Relaxed structures from a DFT study of interstitial H near the interface of SiO2 on Si(111)

They can include metastable forms and reference structures, such as a clean host or a free molecule. Learned potentials proposed many of the starting structures, and made any amorphous part.

A periodic cell (H13O170Si364, charge +1), relaxed in HSE06:
547
Lattice="11.5491 13.3358 0 -11.5491 13.3358 0 -0.2515 0.7446 30.4363" pbc="T T T"
Si -2.002 16.953 0.547
Si -2.006 3.613 0.555
Si -3.945 13.547 0.648
Si 7.615 13.547 0.649
Si -0.184 13.642 0.608
Si -0.103 0.279 0.695
Si 1.958 3.448 0.748
Si 0.021 6.884 0.737
Si 3.759 6.913 0.737
Si -1.981 10.245 0.673
Si 1.849 10.165 0.669
Si -5.954 10.334 0.691
Si 5.61 10.326 0.684
Si 3.845 13.754 0.725
Si 1.964 16.805 0.74
Si 0.026 20.239 0.73
Si 3.757 20.27 0.733
Si -1.961 23.595 0.675
Si 1.849 23.612 0.731
Si -7.773 13.726 0.788
Si -5.872 16.928 0.831
Si 5.672 16.926 0.838
Si -3.929 20.183 0.849
Si -3.936 6.846 0.855
Si 1.854 12.492 1.004
Si -0.088 2.503 1.443
Si -3.973 9.161 1.358
Si 7.596 9.162 1.35
Si -9.697 12.518 1.446
Si -3.894 15.8 1.401
Si -0.075 15.84 1.431
Si 7.65 15.799 1.408
Si 1.897 5.714 1.489
Si -1.944 5.793 1.487
Si -0.081 9.121 1.502
Si 3.773 9.135 1.529
Si -7.799 9.151 1.526
Si -5.876 12.523 1.504
Si -2.018 12.458 1.475
Si 5.689 12.512 1.507
Si 9.545 12.473 1.471
Si -1.933 19.135 1.481
Si 1.897 19.065 1.487
Si -0.057 22.472 1.495
Si -5.88 19.145 1.586
Si 5.656 19.148 1.588
Si -7.726 15.834 1.762
Si 3.807 15.832 1.766
H 1.775 12.621 2.583
Si -0.076 2.489 3.82
Si -1.963 5.793 3.842
Si -3.936 9.154 3.757
Si 7.617 9.154 3.752
Si -9.702 12.496 3.817
Si -2.016 12.49 3.832
Si 9.548 12.48 3.827
Si -3.906 15.808 3.789
Si -0.09 15.826 3.814
Si 7.653 15.807 3.794
Si -1.964 19.133 3.836
Si 1.872 19.111 3.849
Si -0.073 22.475 3.843
Si 1.872 5.762 3.852
Si -7.776 9.149 3.869
Si -0.071 9.116 3.851
Si 3.77 9.124 3.873
Si -5.861 12.496 3.858
Si 5.704 12.508 3.861
Si -5.865 19.15 3.916
Si 5.685 19.155 3.917
Si -7.758 15.818 4.049
Si 3.807 15.821 4.055
Si 1.843 12.482 4.21
Si -3.909 4.695 4.606
Si -2.022 8.031 4.601
Si 1.85 7.997 4.628
Si 5.721 8.05 4.638
Si -5.839 8.056 4.638
Si -7.788 11.38 4.637
Si -3.934 11.358 4.607
Si 7.628 11.357 4.605
Si -1.999 14.707 4.622
Si 9.561 14.7 4.617
Si -3.905 18.031 4.604
Si -0.056 18.03 4.648
Si -2.012 21.372 4.595
Si 1.851 21.35 4.617
Si -0.072 24.706 4.61
Si -0.059 4.688 4.653
Si 3.781 4.714 4.733
Si -0.14 11.329 4.663
Si 3.828 11.339 4.68
Si -9.723 14.695 4.665
Si -5.804 14.698 4.677
Si 5.756 14.703 4.689
Si 1.823 14.765 4.723
Si 3.778 18.058 4.732
Si -3.908 4.703 6.965
Si -0.063 4.697 7
Si -2.007 8.032 6.973
Si 1.853 8.017 6.979
Si 5.713 8.047 6.994
Si -5.837 8.052 6.992
Si -7.781 11.376 6.995
Si -3.923 11.361 6.97
Si -0.089 11.362 7.02
Si 3.778 11.368 7.042
Si 7.632 11.36 6.969
Si -9.717 14.693 7.02
Si -5.822 14.695 7.019
Si -2 14.704 6.983
Si 5.733 14.697 7.03
Si 9.555 14.702 6.977
Si -3.91 18.039 6.963
Si -0.066 18.036 6.998
Si -2.006 21.373 6.966
Si 1.853 21.361 6.969
Si -0.077 24.706 6.967
Si 3.78 4.708 7.057
Si 1.832 14.707 7.076
Si 3.782 18.049 7.058
Si -0.09 0.243 7.792
Si -1.995 3.59 7.758
Si 1.85 3.584 7.795
Si -3.925 6.923 7.777
Si -0.075 6.926 7.766
Si 3.786 6.937 7.785
Si -2.013 10.247 7.787
Si 1.839 10.237 7.767
Si -5.848 10.27 7.777
Si 5.719 10.261 7.792
Si -7.769 13.597 7.789
Si -3.908 13.574 7.779
Si -0.101 13.583 7.808
Si 3.788 13.601 7.805
Si 7.649 13.572 7.78
Si -5.822 16.928 7.768
Si -1.996 16.929 7.759
Si 1.849 16.942 7.814
Si 5.728 16.931 7.772
Si -3.92 20.259 7.775
Si -0.073 20.267 7.759
Si 3.783 20.279 7.781
Si -1.993 23.592 7.766
Si 1.838 23.584 7.751
Si -1.996 3.597 10.105
Si 1.852 3.59 10.139
Si -3.925 6.929 10.142
Si -0.062 6.93 10.124
Si 3.783 6.928 10.128
Si 1.831 10.238 10.119
Si -5.845 10.269 10.133
Si -1.998 10.26 10.149
Si 5.709 10.265 10.146
Si -3.918 13.575 10.128
Si 7.635 13.574 10.128
Si 11.453 13.578 10.147
Si -5.817 16.928 10.11
Si -1.997 16.934 10.107
Si 5.734 16.929 10.114
Si -3.924 20.265 10.14
Si -0.062 20.268 10.118
Si 3.783 20.267 10.126
Si -1.993 23.599 10.132
Si 1.83 23.577 10.105
Si -7.771 13.598 10.154
Si -0.1 13.579 10.162
Si 3.78 13.598 10.169
Si 1.852 16.933 10.155
Si -0.086 2.479 10.889
Si -1.984 5.823 10.889
Si 1.865 5.813 10.915
Si -7.782 9.156 10.88
Si -3.92 9.158 10.925
Si 3.77 9.152 10.885
Si -9.709 12.456 10.885
Si -5.842 12.483 10.938
Si 1.84 12.457 10.891
Si 5.713 12.482 10.943
Si -7.746 15.847 10.892
Si -3.901 15.798 10.89
Si -0.089 15.819 10.895
Si 7.65 15.798 10.89
Si 3.804 15.851 10.898
Si -5.853 19.138 10.914
Si 5.695 19.14 10.915
Si -1.983 19.161 10.887
Si 1.865 19.158 10.92
Si -3.909 22.494 10.923
Si -0.085 22.475 10.945
Si -0.088 9.136 10.952
Si -2.024 12.473 10.971
Si 9.532 12.473 10.965
Si -0.082 2.483 13.229
Si -1.967 5.83 13.234
Si 3.761 9.151 13.222
Si -9.72 12.441 13.228
Si 1.829 12.442 13.234
Si -3.887 15.795 13.236
Si -0.083 15.82 13.235
Si 7.663 15.794 13.235
Si -7.731 15.876 13.237
Si 3.818 15.877 13.242
Si -1.967 19.166 13.232
Si 3.76 22.489 13.218
Si 1.877 5.814 13.274
Si -0.101 9.13 13.328
Si -3.913 9.165 13.284
Si -5.845 12.486 13.302
Si -2.048 12.484 13.342
Si 5.707 12.485 13.306
Si 9.504 12.483 13.337
Si -5.862 19.129 13.271
Si 5.687 19.129 13.273
Si 1.876 19.153 13.278
Si -3.909 22.501 13.282
Si -0.101 22.466 13.322
Si -9.661 14.705 13.836
Si 1.887 14.706 13.839
Si -3.885 4.693 13.931
Si -5.856 8.042 13.946
Si 5.696 8.042 13.944
Si -3.884 18.029 13.931
Si -0.053 4.7 14.021
Si -7.782 11.357 14.023
Si 3.768 11.357 14.024
Si -5.831 14.738 14.024
Si 5.719 14.738 14.025
Si -0.054 18.039 14.023
Si -2.038 8.01 14.133
Si 1.867 8.032 14.052
Si -0.12 11.37 14.07
Si -1.976 14.721 14.117
Si 9.575 14.721 14.114
Si -2.035 21.346 14.131
Si 1.866 21.372 14.052
Si -0.118 24.705 14.067
Si -3.962 11.354 14.189
Si 7.592 11.353 14.188
Si -7.779 18.062 14.183
Si 3.77 18.065 14.185
Si -9.622 14.682 16.117
Si 1.928 14.683 16.12
Si -3.86 17.994 16.243
Si 7.69 17.995 16.243
Si -5.86 8.043 16.259
Si 5.69 8.043 16.258
Si -0.021 4.712 16.366
Si 1.877 8.037 16.403
Si -7.815 11.344 16.367
Si 3.734 11.344 16.367
Si -0.179 11.365 16.425
Si -5.835 14.749 16.367
Si 5.714 14.75 16.367
Si -0.022 18.049 16.368
Si 1.876 21.374 16.403
Si -0.179 24.699 16.423
Si -2.074 7.947 16.526
Si -1.945 14.746 16.507
Si 9.605 14.745 16.504
Si -2.074 21.281 16.524
Si -4.007 11.334 16.607
Si 7.546 11.333 16.607
Si -7.78 18.073 16.626
Si 3.769 18.073 16.628
Si -7.752 13.585 17.024
Si 3.798 13.584 17.023
Si 1.815 3.451 17.146
Si -4.099 6.792 17.147
Si 1.763 10.276 17.09
Si -11.479 13.624 17.057
Si 0.07 13.626 17.06
Si 1.815 16.789 17.146
Si -4.101 20.126 17.148
Si 1.763 23.612 17.091
Si -1.933 3.681 17.23
Si -0.04 6.926 17.167
Si -3.938 13.646 17.17
Si 7.611 13.645 17.167
Si -5.752 16.981 17.153
Si -1.935 17.018 17.231
Si 5.799 16.982 17.153
Si -0.04 20.263 17.169
Si 3.852 7.056 17.302
Si -5.995 10.157 17.27
Si -2.064 10.167 17.304
Si 5.556 10.158 17.267
Si 3.852 20.393 17.304
Si -2.061 23.498 17.304
H -7.809 13.62 18.502
H 3.743 13.617 18.502
O -11 13.797 18.634
O 0.55 13.8 18.637
O 1.525 2.996 18.721
O -4.635 6.473 18.697
O 1.645 10.31 18.72
O 1.522 16.336 18.722
O -4.641 19.807 18.697
O 1.645 23.642 18.721
O -4.117 13.869 18.792
O 7.431 13.869 18.789
O -5.412 17.221 18.758
O 6.139 17.222 18.758
O -1.82 3.917 18.866
O 4.137 7.453 18.902
O -6.305 9.854 18.881
O 5.242 9.856 18.877
O -2.008 9.957 18.95
O -1.824 17.255 18.867
O 4.136 20.788 18.904
O -2.001 23.278 18.949
Si 0.172 6.825 19.497
Si -10.349 14.971 19.541
Si 1.203 14.973 19.542
Si 0.171 20.161 19.5
Si -4.991 18.517 19.643
Si 6.564 18.518 19.642
Si -7.01 8.735 19.85
Si 4.539 8.737 19.846
H 1.216 5.846 19.872
H 1.213 19.179 19.873
O -1.287 6.276 20.036
O -1.289 19.611 20.039
O 0.607 8.288 20.101
Si 1.615 9.566 20.143
O -3.561 11.688 20.091
O 7.99 11.677 20.066
Si 8.034 13.282 20.15
O 0.609 21.622 20.107
Si 1.616 22.901 20.145
Si -2.025 4.829 20.202
Si -3.517 13.294 20.16
Si -2.029 18.165 20.202
O 9.541 13.8 20.343
O -9.006 14.437 20.259
O 2.554 14.444 20.252
Si -2.647 10.389 20.37
O -2.01 13.814 20.352
Si -2.643 23.719 20.365
O -3.616 4.918 20.453
O 3.142 9.201 20.512
O -3.621 18.256 20.454
O 3.143 22.536 20.516
O 0.132 1.905 20.714
O 0.142 15.239 20.722
O -6.24 18.719 20.666
O 5.317 18.726 20.664
O -3.568 9.254 21.044
O -3.566 22.59 21.048
O -6.018 8.503 21.131
O 5.531 8.509 21.128
O 1.117 10.651 21.219
O 1.117 23.988 21.218
O -1.494 10.716 21.428
O -4.354 13.809 21.403
O 7.199 13.78 21.4
Si -0.902 14.236 21.438
Si 10.642 14.233 21.432
O -1.494 24.059 21.423
O -1.414 4.161 21.518
O -6.786 14.726 21.546
O 4.778 14.73 21.538
O -1.422 17.493 21.518
Si -8.382 14.803 21.694
Si 3.182 14.805 21.686
O -0.157 12.898 21.936
O -0.155 26.238 21.939
Si -4.836 9.167 22.044
Si 6.71 9.174 22.042
Si -0.118 11.288 22.016
Si -0.118 24.628 22.015
O -8.833 16.298 22.132
O 2.725 16.295 22.134
Si -6.366 18.854 22.273
Si 5.194 18.855 22.273
Si -5.521 14.218 22.394
Si 6.04 14.216 22.388
O 1.381 6.822 22.593
O -5.242 10.627 22.61
O 6.307 10.638 22.605
O 10.023 15.12 22.645
O 1.389 20.138 22.594
O -4.91 6.099 22.675
O -1.511 15.122 22.656
O -4.922 19.441 22.671
O 3.933 6.445 22.756
O -8.905 13.779 22.842
O 2.666 13.773 22.829
O 3.943 19.778 22.76
Si -1.116 3.348 22.865
Si -1.111 16.69 22.867
H 0.592 7.212 22.967
H 0.604 20.539 22.966
O -6.433 17.448 23.067
O 5.129 17.444 23.055
O 0.423 3.439 23.244
O 0.43 16.798 23.235
O -5.965 12.983 23.303
O 5.588 12.995 23.313
O -4.432 8.408 23.437
O -4.953 15.35 23.378
O 6.624 15.355 23.355
O -4.446 21.751 23.438
Si 1.986 3.391 23.519
O 0.01 10.83 23.546
Si 1.991 16.726 23.518
O 0.01 24.171 23.545
Si 2.547 6.343 23.61
Si 2.558 19.67 23.613
Si -5.51 11.568 23.889
Si 6.04 11.574 23.887
Si -4.517 6.899 24.004
Si -4.527 20.24 23.999
O -1.86 4.016 24.118
O 2.446 4.809 24.07
Si -5.56 16.62 24.137
Si 6.004 16.613 24.122
O -1.854 17.357 24.122
O 2.468 18.136 24.078
Si -9.282 14.043 24.401
Si 2.268 14.033 24.382
O -3.123 6.33 24.63
O 0.751 13.576 24.625
O 2.327 15.62 24.647
O -3.127 19.674 24.614
O -10.798 13.599 24.674
O -9.206 15.632 24.652
O -6.731 11.054 24.804
O 4.817 11.057 24.8
O -4.33 17.409 24.789
O 7.22 17.403 24.801
O 7.328 11.748 24.868
O -4.22 11.75 24.866
H -1.697 13.088 24.862
H 9.856 13.103 24.886
O 2.364 7.147 25.014
Si 0.716 10.576 24.962
O 2.298 10.863 24.955
Si -2.91 18.111 25.047
O 2.369 20.478 25.014
Si 0.717 23.916 24.959
O 2.296 24.213 24.953
Si -2.906 4.764 25.059
O -5.746 19.975 25.054
O 5.807 19.98 25.054
O 0.571 9.019 25.31
O -8.246 13.248 25.349
O 3.291 13.242 25.348
O 5.029 16.173 25.332
O 0.581 22.355 25.297
O -6.521 16.199 25.364
Si -8.007 11.666 25.581
Si 3.54 11.661 25.578
Si -0.435 13.062 25.595
Si -0.438 26.398 25.631
O 0.009 11.555 26.037
O 0.003 24.882 26.039
Si 1.464 7.932 26.098
Si 1.468 21.27 26.093
Si -4.014 11.98 26.456
Si 7.53 11.978 26.458
O -2.458 4.647 26.61
O -2.477 18.01 26.604
Si -5.814 19.617 26.634
Si 5.728 19.607 26.631
O -4.022 13.546 26.845
O 7.501 13.543 26.848
O -2.615 11.299 26.91
O 8.931 11.305 26.913
O -0.558 13.999 26.893
Si -6.452 16.6 26.926
Si 5.07 16.586 26.89
O 0.341 7.127 26.97
O 10.971 13.961 26.954
O 5.765 18.042 27.008
O -5.751 18.057 27.029
O 0.341 20.468 26.963
O -4.508 7.001 27.178
O 2.461 8.582 27.198
O -7.79 11.455 27.175
O 3.756 11.453 27.174
O -4.512 20.377 27.168
O 2.464 21.922 27.192
O 4.366 6.807 27.274
O -5.188 11.269 27.275
O 6.359 11.257 27.275
O 4.365 20.145 27.273
O 3.596 16.649 27.529
O -7.901 16.656 27.608
O -5.61 15.483 27.72
O 5.897 15.473 27.706
O -0.599 16.53 27.733
O -0.625 3.143 27.804
O -0.924 9.368 27.799
O -3.039 15.753 27.789
O 8.466 15.754 27.806
O -0.922 22.711 27.797
Si -2.135 3.706 27.887
O -9.979 15.123 27.928
Si -2.121 17.064 27.865
Si -0.026 1.658 28.044
Si 3.756 8.083 28.025
O -6.666 9.237 28.025
O 4.877 9.234 28.036
Si -6.539 10.841 28.001
Si 5.007 10.838 28.001
Si -4.229 14.7 27.952
Si 7.281 14.698 27.953
Si -0.06 15.03 28.005
O 1.546 15.088 28.034
Si 3.759 21.424 28.021
O -2.078 7.046 28.107
Si -0.644 7.783 28.08
Si -2.246 10.263 28.089
O -2.079 20.39 28.098
Si -0.642 21.126 28.075
Si -2.238 23.611 28.095
O -3.484 9.227 28.246
Si -3.577 7.618 28.301
Si -3.575 20.967 28.3
O -3.477 22.577 28.268
Si -8.853 15.974 28.704
Si 2.703 16 28.69
O -2.328 4.421 29.335
O -2.3 17.754 29.326
O -4.218 14.095 29.449
O -0.624 14.479 29.42
O -0.447 1.08 29.492
O 0.006 7.622 29.545
O 3.384 7.686 29.536
O -2.08 11.082 29.47
O -6.487 11.349 29.525
O 5.049 11.354 29.525
O 7.287 14.093 29.451
O 0.008 20.953 29.537
O 3.388 21.026 29.531
O -2.07 24.435 29.471
O 1.998 3.816 29.594
H 1.613 10.79 29.618
O -8.039 14.912 29.629
O 3.608 14.982 29.585
O 2.027 17.182 29.587
O -4.263 7.224 29.692
O -4.26 20.554 29.686
H 1.614 24.315 29.677
H -6.28 17.692 29.787
H 5.252 17.68 29.796
